Relaxed crystal structures

HgScI5 (I-4), relaxed in r2SCAN+rVV10:
{"group": "I-4", "cell": {"a": 9.481, "c": 5.817}, "sites": [["Sc", "2a", 0, 0, 0], ["Hg", "2c", 0, 0.5, 0.25], ["I", "2b", 0, 0, 0.5], ["I", "8g", 0.1085, 0.2831, -0.0318]]}

AgHgScI6 (P312), relaxed in r2SCAN+rVV10:
{"group": "P312", "cell": {"a": 7.328, "c": 6.797}, "sites": [["Sc", "1a", 0, 0, 0], ["Hg", "1c", "1/3", "2/3", 0], ["Ag", "1f", "2/3", "1/3", 0.5], ["I", "6l", 0.318, -0.003, 0.2502]]}

AgHgScI6 (P312), relaxed in r2SCAN+rVV10:
{"group": "P312", "cell": {"a": 7.321, "c": 6.883}, "sites": [["Ag", "1a", 0, 0, 0], ["Hg", "1c", "1/3", "2/3", 0], ["Sc", "1e", "2/3", "1/3", 0], ["I", "6l", 0.3476, 0.013, 0.7503]]}

HgScGaI6 (P312), relaxed in r2SCAN+rVV10:
{"group": "P312", "cell": {"a": 7.465, "c": 7.05}, "sites": [["Hg", "1a", 0, 0, 0], ["Sc", "1c", "1/3", "2/3", 0], ["Ga", "1f", "2/3", "1/3", 0.5], ["I", "6l", 0.0274, 0.3456, 0.7587]]}

AgCdScI6 (P312), relaxed in r2SCAN+rVV10:
{"group": "P312", "cell": {"a": 7.316, "c": 6.711}, "sites": [["Sc", "1a", 0, 0, 0], ["Ag", "1c", "1/3", "2/3", 0], ["Cd", "1f", "2/3", "1/3", 0.5], ["I", "6l", 0.3207, -0.0031, 0.2508]]}

AgCdScI6 (P312), relaxed in r2SCAN+rVV10:
{"group": "P312", "cell": {"a": 7.301, "c": 6.892}, "sites": [["Ag", "1a", 0, 0, 0], ["Cd", "1c", "1/3", "2/3", 0], ["Sc", "1e", "2/3", "1/3", 0], ["I", "6l", 0.348, 0.0094, 0.7519]]}

AgCdScI6 (P1), relaxed in r2SCAN+rVV10:
{"group": "P1", "cell": {"a": 7.4, "b": 7.405, "c": 7.304, "alpha": 99.56, "beta": 69.65, "gamma": 120.15}, "sites": [["Sc", "1a", 0, 0, 0], ["Cd", "1a", 0.3411, 0.6764, -0.0128], ["Ag", "1a", 0.5608, 0.3367, 0.3271], ["I", "1a", 0.2066, 0.9701, 0.2632], ["I", "1a", 0.9521, 0.3316, 0.2639], ["I", "1a", 0.5836, 0.7109, 0.2695], ["I", "1a", 0.0764, 0.6812, 0.7716], ["I", "1a", 0.7631, 1.0132, 0.7739], ["I", "1a", 0.4131, 0.3291, 0.7686]]}
